Relaxed point defects in ScPO4 (I41/amd)

Each is one defect in a periodic cell, named by the atoms that it adds and removes. Nearby atoms may have rearranged, and its site needn't be the most stable one. Unless it was free, the lattice is the bulk crystal's, which may come from another functional.

One interstitial Mn atom (MnO64P16Sc16, charge +3, atomic moments summing to 3.9 μB), loosely relaxed in r2SCAN:
97
Lattice="6.5904 -6.5904 5.7934 6.5904 6.5904 5.7934 -6.5904 -6.5904 5.7934" pbc="T T T"
Mn 1.674 0.111 1.508
O -1.194 -1.698 2.64
O 1.186 -1.581 2.616
P -0.019 -1.642 3.623
Sc 3.425 1.704 3.705
O 3.308 -0.479 4.049
O 3.316 -2.855 4.134
O 0.053 -2.828 4.572
O -0.02 -0.433 4.559
Sc 0.048 -4.952 5.059
P 3.297 -1.631 5.08
O 4.468 -4.947 5.547
O -2.059 -4.825 5.486
O 2.108 1.631 5.493
O 2.106 -4.947 5.568
O 4.482 1.661 5.564
O -4.476 -4.975 5.715
O 2.103 -1.621 6.033
O 4.482 -1.612 6.045
Sc 6.378 4.734 6.449
P 3.291 -4.934 6.539
P -3.157 -4.8 6.498
Sc -0.001 -1.661 6.527
Sc 6.587 -1.614 6.526
P 3.267 1.647 6.511
O -0.02 -6.128 6.99
O 6.415 -6.15 6.988
O 0.015 -3.754 7.002
O 6.465 -3.739 6.958
O 6.58 0.435 6.994
O 6.623 2.792 6.99
O -3.109 -6.096 7.46
O 3.325 -6.116 7.515
O -3.178 -3.709 7.533
O 3.302 -3.746 7.511
O 3.262 0.468 7.486
O 3.249 2.84 7.473
P 6.437 -4.868 7.938
Sc 3.27 -8.222 7.988
P 0.018 -4.945 7.962
Sc 3.283 -1.639 7.966
P 6.591 1.607 7.972
Sc -3.082 -8.463 8.068
O 1.219 -8.224 8.445
O 7.757 -1.665 8.43
O -1.126 -8.268 8.454
O 5.374 -1.689 8.471
O -1.193 -1.645 8.45
O 1.184 -1.618 8.453
O 7.837 -5.11 8.621
O 1.198 -4.961 8.938
O 5.399 1.644 8.922
O 7.774 1.607 8.945
O -1.16 -4.95 8.956
O 5.407 -4.878 9.013
Sc 3.315 1.675 9.348
P 0.059 -8.242 9.432
Sc 3.243 -4.938 9.443
P 6.58 -1.676 9.418
P -0.006 -1.639 9.414
Sc 9.855 1.606 9.443
O 3.262 -9.432 9.902
O 3.308 -7.05 9.895
O 9.835 -2.835 9.897
O 9.859 -0.463 9.896
O 3.339 -0.405 9.932
O 3.158 -2.794 9.983
O 0.042 -9.427 10.396
O 0.02 -7.057 10.392
O 0 -2.853 10.375
O 6.636 -2.883 10.372
O -0.028 -0.476 10.422
O 6.566 -0.493 10.397
Sc -0.089 -11.495 10.773
P 3.298 -8.235 10.869
Sc 0.025 -4.986 10.858
P 3.3 -1.585 10.89
P 9.824 -1.647 10.859
Sc 6.547 -4.95 10.97
O 2.099 -4.988 11.349
O 4.47 -4.931 11.361
O 4.497 -8.245 11.824
O 11.01 -1.673 11.835
O 8.663 -1.624 11.845
O 2.118 -8.24 11.852
O 4.468 -1.689 11.872
O 2.086 -1.421 11.922
P 3.28 -4.978 12.318
Sc 6.616 -1.639 12.303
O 6.59 -6.129 12.804
O 6.612 -3.759 12.806
O 3.304 -6.144 13.299
O 3.241 -3.789 13.292
Sc 3.292 -8.198 13.76
P 6.595 -4.946 13.776
O 5.387 -4.925 14.727
O 7.765 -4.958 14.773

One interstitial Mn atom (MnO64P16Sc16, charge +1, atomic moments summing to 3.8 μB), loosely relaxed in r2SCAN:
97
Lattice="6.5904 -6.5904 5.7934 6.5904 6.5904 5.7934 -6.5904 -6.5904 5.7934" pbc="T T T"
Mn 1.646 -0.036 1.455
O -1.208 -1.708 2.666
O 1.179 -1.689 2.667
P -0.027 -1.673 3.639
Sc 3.367 1.68 3.668
O 3.308 -2.847 4.133
O 3.292 -0.46 4.075
O 0.015 -2.844 4.615
O -0.03 -0.456 4.569
Sc 0.03 -4.946 5.065
P 3.292 -1.632 5.073
O 4.451 -4.919 5.518
O -2.059 -4.805 5.481
O 2.109 1.639 5.518
O 2.093 -4.959 5.554
O 4.48 1.653 5.558
O -4.45 -5.003 5.672
O 2.102 -1.623 6.038
O 4.479 -1.615 6.043
P 3.283 -4.935 6.518
P -3.159 -4.845 6.516
Sc -0.001 -1.646 6.532
Sc 6.589 -1.617 6.522
P 3.279 1.647 6.518
Sc 6.459 4.805 6.481
O -0.024 -6.117 7.001
O 6.303 -6.066 7.021
O 0.01 -3.745 7.016
O 6.529 -3.705 6.98
O 6.588 0.434 6.996
O 6.598 2.787 6.985
O -3.011 -6.065 7.474
O 3.315 -6.117 7.494
O -3.237 -3.705 7.514
O 3.282 -3.744 7.478
O 3.275 0.465 7.494
O 3.263 2.833 7.487
Sc -3.168 -8.377 8.014
Sc 3.282 -8.23 7.974
P 0.009 -4.935 7.976
P 6.45 -4.845 7.979
Sc 3.293 -1.646 7.962
P 6.588 1.615 7.968
O -1.135 -8.256 8.45
O 1.218 -8.219 8.448
O 7.771 -1.639 8.443
O 5.395 -1.657 8.46
O -1.187 -1.616 8.451
O 1.19 -1.622 8.456
O 7.741 -5.002 8.823
O 1.199 -4.959 8.941
O 5.397 1.634 8.925
O 7.771 1.623 8.941
O -1.159 -4.919 8.976
O 5.35 -4.805 9.013
P 0.041 -8.235 9.423
Sc 3.262 -4.946 9.43
P 0 -1.632 9.421
P 6.589 -1.648 9.421
Sc 9.866 1.634 9.42
Sc 3.303 1.652 9.392
O 3.255 -9.431 9.901
O 3.308 -7.054 9.892
O 3.276 -2.844 9.878
O 9.846 -2.831 9.894
O 3.322 -0.456 9.925
O 9.867 -0.458 9.898
O 0.035 -9.421 10.393
O 0.016 -7.049 10.39
O -0.016 -2.846 10.361
O 6.628 -2.841 10.388
O 0 -0.46 10.42
O 6.575 -0.464 10.397
Sc -0.076 -11.501 10.827
P 3.293 -8.238 10.868
Sc 0.017 -4.956 10.868
Sc 6.578 -4.939 10.896
P 3.319 -1.673 10.856
P 9.841 -1.644 10.864
O 2.111 -4.967 11.347
O 4.485 -4.956 11.363
O 2.111 -8.23 11.846
O 4.488 -8.247 11.829
O 2.112 -1.688 11.828
O 4.499 -1.707 11.829
O 11.017 -1.665 11.838
O 8.665 -1.628 11.84
P 3.295 -4.976 12.32
Sc 6.6 -1.64 12.314
O 6.606 -6.125 12.793
O 6.619 -3.757 12.8
O 3.293 -6.157 13.292
O 3.284 -3.804 13.304
Sc 3.293 -8.208 13.766
P 6.603 -4.944 13.77
O 5.403 -4.937 14.729
O 7.772 -4.951 14.769

One interstitial Mn atom (MnO64P16Sc16, charge -1, atomic moments summing to 2 μB), loosely relaxed in r2SCAN:
97
Lattice="6.5904 -6.5904 5.7934 6.5904 6.5904 5.7934 -6.5904 -6.5904 5.7934" pbc="T T T"
O -1.153 -1.612 2.63
O 1.224 -1.614 2.665
P 0.011 -1.636 3.623
Sc 3.367 1.575 3.574
O 3.313 -2.9 4.185
O 3.275 -0.51 4.269
O 0.008 -2.835 4.57
O 0.008 -0.457 4.598
Sc -0.126 -4.947 5.099
P 3.289 -1.719 5.164
O -2.251 -4.972 5.514
O 2.073 -4.972 5.566
O 4.461 -4.967 5.555
O 2.085 1.637 5.556
O 4.485 1.642 5.555
O 2.091 -1.746 6.121
O 4.483 -1.717 6.129
P -3.577 -4.926 6.409
P 3.27 -4.96 6.522
Sc -0.008 -1.653 6.528
Sc 6.594 -1.623 6.524
P 3.282 1.635 6.504
Sc 6.574 4.903 6.499
O -0.03 -6.122 7.026
O 6.558 -6.079 7.002
O -0.033 -3.753 6.984
O 6.554 -3.705 7.006
O 6.578 0.456 7.001
O 6.586 2.822 7.014
Mn -4.659 -6.514 7.247
O 3.29 -6.144 7.498
O -3.311 -3.777 7.476
O 3.279 -3.776 7.499
O 3.286 0.449 7.478
O 3.292 2.832 7.47
O -2.872 -6.336 7.851
Sc 3.329 -8.228 7.951
P -0.003 -4.922 7.979
P 6.542 -4.862 7.986
Sc 3.286 -1.651 8.006
P 6.581 1.636 7.981
Sc -3.152 -8.329 8.084
O -1.095 -8.291 8.436
O 1.17 -1.636 8.448
O 7.769 -1.628 8.437
O 1.251 -8.238 8.479
O -1.196 -1.639 8.459
O 5.399 -1.624 8.473
O 1.206 -4.928 8.92
O 5.357 -4.904 8.942
O 5.389 1.638 8.942
O -1.131 -4.85 9.005
O 7.722 -4.909 8.971
O 7.758 1.626 8.956
P 0.053 -8.229 9.428
Sc 3.273 -4.932 9.42
P -0.008 -1.63 9.425
P 6.594 -1.632 9.425
Sc 9.844 1.601 9.428
Sc 3.268 1.703 9.394
O 3.431 -9.346 9.81
O 3.321 -7.003 9.904
O 9.868 -2.851 9.889
O 3.291 -2.835 9.882
O 3.26 -0.463 9.9
O 9.867 -0.476 9.886
O -0.022 -9.394 10.411
O 0.011 -7.03 10.382
O 0.003 -2.821 10.389
O 6.608 -2.824 10.385
O 6.597 -0.451 10.405
O 0.007 -0.438 10.391
Sc -0.018 -11.472 10.788
P 3.333 -8.217 10.84
Sc -0.004 -4.922 10.875
Sc 6.581 -4.932 10.866
P 3.309 -1.652 10.869
P 9.867 -1.665 10.852
O 2.02 -11.031 11.041
O 2.092 -4.951 11.348
O 4.463 -4.949 11.34
O 2.125 -8.252 11.785
O 4.498 -8.235 11.836
O 2.106 -1.712 11.826
O 4.506 -1.684 11.811
O 8.688 -1.654 11.835
O 11.055 -1.653 11.821
P 3.281 -4.982 12.32
Sc 6.593 -1.638 12.314
O 6.519 -6.138 12.759
O 6.551 -3.759 12.756
O 3.275 -6.185 13.266
O 3.287 -3.82 13.311
Sc 3.291 -8.32 13.745
P 6.542 -4.949 13.721
O 7.741 -4.964 14.653
O 5.372 -4.934 14.716

One interstitial Mn atom (MnO64P16Sc16, charge -3), loosely relaxed in r2SCAN:
97
Lattice="6.5904 -6.5904 5.7934 6.5904 6.5904 5.7934 -6.5904 -6.5904 5.7934" pbc="T T T"
Mn 1.632 0.187 1.436
O -1.176 -1.618 2.629
O 1.2 -1.615 2.628
Sc 3.23 1.542 3.518
P 0.002 -1.622 3.594
O 3.285 -2.898 4.143
O 3.283 -0.524 4.257
O -0.003 -2.832 4.549
O 0.062 -0.466 4.597
Sc -0.156 -4.944 5.096
P 3.295 -1.738 5.142
O -2.329 -5.036 5.527
O 4.422 -4.923 5.496
O 2.049 -4.954 5.588
O 2.098 1.562 5.643
O 4.501 1.609 5.557
O 2.106 -1.767 6.104
O 4.485 -1.75 6.106
P -3.714 -4.915 6.379
Sc 6.509 4.933 6.405
P 3.28 -4.957 6.502
Sc 6.593 -1.752 6.54
Sc -0.005 -1.663 6.477
P 3.322 1.599 6.525
O 6.3 -6.319 6.69
O -0.029 -6.151 7.007
O -0.061 -3.793 6.961
O 6.598 0.414 7.015
O 6.584 2.792 6.992
O 6.622 -3.771 7.05
O -3.346 -3.771 7.43
O 3.308 -6.152 7.466
O 3.338 -3.794 7.513
O 3.358 0.417 7.505
O 3.327 2.816 7.472
O -3.034 -6.32 7.785
Sc 3.322 -8.232 7.931
P -0.002 -4.957 7.972
Sc 3.284 -1.664 7.996
P 6.593 1.617 7.969
Sc -3.232 -8.25 8.069
P 6.99 -4.916 8.099
O -1.205 -1.75 8.365
O 1.172 -1.77 8.369
O -1.145 -8.283 8.454
O 1.216 -8.276 8.473
O 5.374 -1.617 8.464
O 7.745 -1.648 8.494
O 1.228 -4.952 8.886
O 5.604 -5.036 8.949
O 5.401 1.641 8.938
O 7.772 1.635 8.946
O -1.144 -4.926 8.978
O 7.819 -4.294 9.302
P -0.017 -1.739 9.332
P 0.021 -8.276 9.441
Sc 3.438 -4.944 9.378
P 6.542 -1.609 9.449
Sc 9.875 1.61 9.413
Sc 3.264 1.716 9.391
O 3.462 -9.312 9.778
O 3.297 -6.986 9.885
O 9.932 -2.852 9.861
O 3.285 -2.832 9.924
O 3.213 -0.466 9.878
O 9.861 -0.482 9.877
O -0.005 -0.525 10.216
O -0.011 -2.899 10.33
O -0.059 -9.443 10.406
O 0.011 -7.074 10.392
O 6.574 -0.397 10.386
O 6.404 -2.723 10.487
P 3.326 -8.199 10.819
P 9.848 -1.685 10.827
Sc -0.004 -4.982 10.856
Sc 6.607 -4.877 10.876
P 3.278 -1.623 10.88
Sc 0.051 -11.638 10.96
O 2.052 -10.879 10.97
O 2.099 -4.953 11.323
O 4.472 -4.95 11.33
O 2.125 -8.237 11.775
O 4.495 -8.212 11.803
O 8.651 -1.688 11.792
O 11.011 -1.694 11.817
O 2.082 -1.622 11.847
O 4.456 -1.617 11.845
P 3.278 -4.973 12.299
Sc 6.548 -1.643 12.339
O 6.512 -6.173 12.766
O 6.545 -3.777 12.795
O 3.273 -6.175 13.252
O 3.289 -3.799 13.277
Sc 3.276 -8.344 13.726
P 6.549 -4.992 13.746
O 7.774 -5.027 14.629
O 5.369 -4.98 14.712

One interstitial Mn atom (MnO64P16Sc16, charge +5), loosely relaxed in r2SCAN:
97
Lattice="6.5904 -6.5904 5.7934 6.5904 6.5904 5.7934 -6.5904 -6.5904 5.7934" pbc="T T T"
O -1.163 -1.651 2.605
O 1.213 -1.391 2.567
P -0.022 -1.578 3.611
Sc 3.416 1.68 3.718
O 3.303 -2.875 4.134
O 3.328 -0.497 4.081
O 0.134 -2.798 4.483
O -0.027 -0.398 4.564
Sc 0.048 -4.962 5.037
P 3.302 -1.658 5.092
O -2.143 -4.894 5.461
O 2.101 1.627 5.473
O 4.487 1.671 5.547
O 2.097 -4.955 5.566
O 4.461 -4.964 5.559
O -4.581 -5.233 5.91
O 2.105 -1.643 6.039
O 4.485 -1.661 6.056
Sc 6.318 4.717 6.365
P 3.276 -4.95 6.542
P -3.165 -4.89 6.534
Sc 0.005 -1.659 6.527
Sc 6.589 -1.607 6.526
P 3.265 1.644 6.483
O 6.441 -6.156 6.953
O -0.035 -6.133 6.962
O -0.017 -3.765 6.956
O 6.503 -3.762 6.965
O 6.566 0.451 6.98
O 6.655 2.819 6.997
Mn -4.949 -6.57 7.228
O 3.247 2.838 7.447
O -3.162 -6.157 7.518
O 3.313 -6.134 7.514
O -3.222 -3.761 7.51
O 3.296 -3.765 7.52
O 3.267 0.461 7.455
P 0.003 -4.949 7.933
P 6.445 -4.891 7.94
Sc 3.275 -1.659 7.946
Sc 3.248 -8.225 7.968
P 6.602 1.618 7.96
Sc -3.041 -8.462 8.115
O 1.226 -8.224 8.443
O -1.207 -1.661 8.418
O 7.742 -1.666 8.422
O 1.175 -1.641 8.435
O -1.109 -8.269 8.452
O 5.358 -1.692 8.473
O 7.864 -5.237 8.557
O -1.183 -4.963 8.916
O 1.182 -4.954 8.91
O 7.779 1.589 8.938
O 5.408 1.668 8.915
O 5.426 -4.896 9.015
Sc 3.341 1.672 9.261
P 0.073 -8.25 9.437
Sc 3.231 -4.964 9.436
P -0.023 -1.658 9.382
P 6.568 -1.677 9.413
Sc 9.845 1.592 9.431
O 3.247 -9.472 9.897
O 3.318 -7.081 9.882
O 9.815 -2.846 9.869
O 9.842 -0.472 9.875
O 3.308 -0.397 9.911
O 3.142 -2.798 9.99
O -0.023 -2.873 10.342
O 0.053 -9.436 10.399
O 0.026 -7.063 10.393
O 6.621 -2.88 10.373
O -0.049 -0.498 10.395
O 6.551 -0.49 10.387
Sc -0.138 -11.501 10.756
Sc 0.023 -4.998 10.838
P 9.795 -1.659 10.831
P 3.3 -8.267 10.856
P 3.305 -1.579 10.86
Sc 6.527 -4.919 11.006
O 2.09 -5.002 11.331
O 4.46 -4.92 11.353
O 2.126 -8.256 11.847
O 4.511 -8.282 11.797
O 10.977 -1.678 11.815
O 8.643 -1.633 11.826
O 4.44 -1.652 11.872
O 2.067 -1.389 11.906
P 3.266 -4.971 12.308
Sc 6.622 -1.634 12.3
O 6.601 -6.129 12.813
O 6.622 -3.753 12.822
O 3.304 -6.139 13.289
O 3.213 -3.77 13.271
Sc 3.28 -8.197 13.744
P 6.603 -4.947 13.787
O 5.381 -4.921 14.722
O 7.767 -4.964 14.795

One interstitial Mn atom (MnO64P16Sc16, charge -2, atomic moments summing to 1 μB), loosely relaxed in r2SCAN:
97
Lattice="6.5904 -6.5904 5.7934 6.5904 6.5904 5.7934 -6.5904 -6.5904 5.7934" pbc="T T T"
Mn 1.638 0.12 1.443
O -1.174 -1.611 2.628
O 1.199 -1.645 2.632
P -0.002 -1.638 3.604
Sc 3.303 1.628 3.622
O 3.295 -2.878 4.131
O 3.284 -0.499 4.23
O -0.016 -2.842 4.558
O 0.063 -0.476 4.595
Sc -0.153 -4.955 5.102
P 3.297 -1.712 5.128
O 4.419 -4.926 5.493
O -2.318 -5.078 5.556
O 2.053 -4.945 5.584
O 2.109 1.593 5.634
O 4.501 1.632 5.559
O 2.107 -1.746 6.092
O 4.486 -1.727 6.093
P -3.67 -4.97 6.443
Sc 6.497 4.911 6.416
P 3.276 -4.952 6.505
Sc 6.595 -1.752 6.543
Sc -0.007 -1.663 6.485
P 3.323 1.615 6.54
O 6.376 -6.253 6.68
O -0.026 -6.148 7.008
O -0.058 -3.786 6.965
O 6.638 -3.792 7.007
O 6.592 0.418 7.017
O 6.571 2.795 6.997
O 3.304 -6.148 7.467
O -3.36 -3.792 7.468
O 3.338 -3.786 7.51
O 3.354 0.427 7.507
O 3.33 2.822 7.491
O -3.097 -6.251 7.792
Sc 3.312 -8.236 7.945
P 0.003 -4.952 7.971
P 6.95 -4.968 8.033
Sc 3.286 -1.664 7.989
P 6.584 1.616 7.974
Sc -3.219 -8.27 8.059
O -1.146 -8.251 8.444
O -1.207 -1.729 8.38
O 1.171 -1.746 8.381
O 1.214 -8.267 8.465
O 7.749 -1.666 8.487
O 5.379 -1.632 8.455
O 5.598 -5.078 8.92
O 1.227 -4.944 8.892
O 7.766 1.638 8.946
O -1.14 -4.925 8.982
O 5.396 1.631 8.951
O 7.836 -4.409 9.254
P -0.019 -1.713 9.345
P 0.021 -8.25 9.43
Sc 3.431 -4.956 9.373
P 6.548 -1.627 9.441
Sc 9.853 1.616 9.405
Sc 3.26 1.697 9.424
O 3.435 -9.344 9.8
O 3.293 -7.009 9.884
O 3.294 -2.843 9.917
O 9.926 -2.838 9.878
O 3.216 -0.476 9.879
O 9.85 -0.47 9.876
O -0.006 -0.499 10.243
O -0.015 -2.877 10.344
O -0.056 -9.429 10.39
O 0.02 -7.061 10.392
O 6.576 -0.418 10.384
O 6.432 -2.753 10.469
P 3.32 -8.218 10.828
Sc 6.609 -4.893 10.845
P 9.848 -1.659 10.838
Sc -0.024 -11.554 10.853
Sc 0.017 -4.975 10.863
P 3.28 -1.638 10.871
O 2.034 -11.003 11.015
O 2.104 -4.952 11.322
O 4.474 -4.959 11.316
O 2.119 -8.257 11.782
O 4.49 -8.222 11.813
O 8.655 -1.676 11.802
O 11.015 -1.66 11.825
O 2.08 -1.645 11.843
O 4.452 -1.612 11.848
P 3.286 -4.975 12.294
Sc 6.557 -1.646 12.323
O 6.515 -6.163 12.762
O 6.54 -3.768 12.777
O 3.277 -6.173 13.251
O 3.299 -3.795 13.271
Sc 3.273 -8.342 13.725
P 6.546 -4.975 13.728
O 7.76 -4.996 14.634
O 5.369 -4.957 14.71

One interstitial Mn atom (MnO64P16Sc16, atomic moments summing to 2.9 μB), loosely relaxed in r2SCAN:
97
Lattice="6.5904 -6.5904 5.7934 6.5904 6.5904 5.7934 -6.5904 -6.5904 5.7934" pbc="T T T"
O -1.162 -1.628 2.616
O 1.212 -1.608 2.654
P -0.001 -1.64 3.618
Sc 3.407 1.616 3.635
O 3.314 -2.891 4.174
O 3.272 -0.501 4.228
O 0.004 -2.838 4.565
O -0.009 -0.459 4.588
Sc -0.079 -4.952 5.093
P 3.286 -1.702 5.147
O -2.222 -4.974 5.522
O 2.099 1.641 5.543
O 2.082 -4.967 5.561
O 4.468 -4.971 5.552
O 4.493 1.647 5.565
O 2.091 -1.725 6.106
O 4.477 -1.693 6.113
P -3.5 -4.896 6.424
P 3.277 -4.956 6.522
Sc -0.01 -1.654 6.525
Sc 6.588 -1.625 6.524
P 3.283 1.638 6.513
Sc 6.498 4.861 6.475
O -0.022 -6.123 7.025
O 6.582 -6.107 6.994
O -0.023 -3.754 6.982
O 6.549 -3.723 6.997
O 6.582 0.459 6.999
O 6.59 2.828 7.011
Mn -4.623 -6.497 7.355
O 3.292 -6.142 7.496
O -3.325 -3.769 7.491
O 3.287 -3.771 7.496
O 3.281 0.453 7.484
O 3.288 2.836 7.473
O -2.843 -6.266 7.824
Sc 3.305 -8.226 7.964
P 0.007 -4.923 7.977
P 6.533 -4.878 7.975
Sc 3.281 -1.65 7.998
P 6.583 1.635 7.981
Sc -3.139 -8.351 8.078
O -1.103 -8.286 8.438
O 7.763 -1.634 8.435
O 1.243 -8.239 8.473
O -1.202 -1.645 8.456
O 1.166 -1.635 8.453
O 5.39 -1.633 8.468
O 7.741 -4.955 8.934
O 1.213 -4.929 8.923
O 5.363 -4.919 8.938
O 5.392 1.641 8.942
O -1.12 -4.845 9.009
O 7.761 1.629 8.954
P 0.051 -8.232 9.428
Sc 3.272 -4.937 9.42
P -0.015 -1.632 9.422
P 6.585 -1.641 9.421
Sc 9.849 1.607 9.426
Sc 3.271 1.697 9.389
O 3.408 -9.359 9.824
O 3.318 -7.013 9.902
O 3.261 -2.834 9.896
O 9.865 -2.846 9.889
O 3.258 -0.452 9.912
O 9.862 -0.476 9.886
O -0.012 -9.4 10.408
O 0.012 -7.035 10.383
O -0.008 -2.823 10.397
O 6.602 -2.837 10.377
O 6.588 -0.462 10.404
O -0.018 -0.449 10.401
Sc -0.027 -11.474 10.781
P 3.324 -8.22 10.846
Sc 0.016 -4.94 10.872
Sc 6.582 -4.94 10.87
P 9.853 -1.661 10.853
P 3.289 -1.648 10.868
O 2.036 -11.107 11.078
O 2.097 -4.951 11.347
O 4.468 -4.949 11.34
O 2.118 -8.252 11.794
O 4.493 -8.24 11.839
O 4.481 -1.687 11.821
O 8.679 -1.653 11.835
O 11.045 -1.658 11.823
O 2.078 -1.645 11.833
P 3.286 -4.978 12.317
Sc 6.588 -1.641 12.311
O 6.533 -6.138 12.757
O 6.559 -3.759 12.755
O 3.277 -6.176 13.27
O 3.284 -3.811 13.304
Sc 3.283 -8.284 13.743
P 6.549 -4.949 13.721
O 7.741 -4.962 14.665
O 5.373 -4.936 14.71

One interstitial Mn atom (MnO64P16Sc16, charge +4, atomic moments summing to 2.9 μB), loosely relaxed in r2SCAN:
97
Lattice="6.5904 -6.5904 5.7934 6.5904 6.5904 5.7934 -6.5904 -6.5904 5.7934" pbc="T T T"
Mn 1.646 0.099 1.452
O -1.16 -1.658 2.62
O 1.233 -1.383 2.58
P -0.007 -1.566 3.614
Sc 3.432 1.692 3.737
O 3.306 -2.859 4.137
O 3.338 -0.48 4.084
O 0.147 -2.785 4.495
O -0.026 -0.39 4.573
Sc 0.055 -4.951 5.048
P 3.307 -1.641 5.096
O -2.126 -4.882 5.483
O 2.109 1.634 5.486
O 4.457 -4.956 5.554
O 2.098 -4.948 5.572
O 4.495 1.678 5.564
O -4.554 -5.168 5.921
O 2.112 -1.624 6.047
O 4.49 -1.645 6.061
Sc 6.338 4.724 6.399
P 3.278 -4.939 6.546
Sc 0.01 -1.649 6.533
Sc 6.59 -1.603 6.532
P 3.272 1.652 6.498
P -3.14 -4.87 6.565
O 6.466 -3.748 6.95
O 6.417 -6.166 6.967
O -0.03 -6.122 6.975
O -0.007 -3.754 6.973
O 6.574 0.452 6.991
O 6.657 2.816 7.003
O -3.126 -6.166 7.525
O 3.321 -6.123 7.519
O 3.3 -3.755 7.522
O -3.175 -3.748 7.546
O 3.274 0.47 7.469
O 3.252 2.843 7.464
P 0.013 -4.938 7.948
P 6.433 -4.872 7.928
Sc 3.261 -8.22 7.984
Sc 3.282 -1.649 7.961
P 6.606 1.621 7.97
Sc -3.047 -8.457 8.097
O 1.23 -8.214 8.448
O 7.751 -1.666 8.428
O -1.199 -1.647 8.433
O 1.18 -1.621 8.448
O -1.108 -8.266 8.459
O 5.369 -1.687 8.475
O 7.848 -5.168 8.57
O -1.166 -4.955 8.94
O 1.194 -4.948 8.923
O 7.783 1.595 8.948
O 5.414 1.671 8.926
O 5.42 -4.885 9.012
Sc 3.347 1.67 9.283
P 0.076 -8.24 9.44
Sc 3.237 -4.951 9.446
P 6.576 -1.67 9.419
P -0.016 -1.641 9.398
Sc 9.849 1.601 9.439
O 3.253 -9.467 9.913
O 3.32 -7.075 9.894
O 9.822 -2.838 9.888
O 9.851 -0.465 9.889
O 3.322 -0.39 9.922
O 3.143 -2.786 9.998
O 0.058 -9.428 10.401
O 0.032 -7.055 10.399
O -0.012 -2.858 10.358
O 6.63 -2.877 10.376
O -0.048 -0.48 10.411
O 6.561 -0.484 10.395
Sc -0.142 -11.489 10.758
Sc 0.033 -4.989 10.85
P 9.806 -1.649 10.849
P 3.307 -8.26 10.87
P 3.3 -1.567 10.88
Sc 6.534 -4.92 11.005
O 2.099 -4.995 11.341
O 4.468 -4.918 11.361
O 4.514 -8.276 11.813
O 10.99 -1.677 11.829
O 8.652 -1.623 11.84
O 2.131 -8.258 11.86
O 4.451 -1.661 11.876
O 2.059 -1.382 11.912
P 3.276 -4.969 12.318
Sc 6.62 -1.629 12.304
O 6.606 -6.121 12.819
O 6.631 -3.748 12.825
O 3.308 -6.138 13.297
O 3.223 -3.774 13.285
Sc 3.292 -8.193 13.756
P 6.609 -4.938 13.791
O 5.386 -4.912 14.724
O 7.772 -4.957 14.802
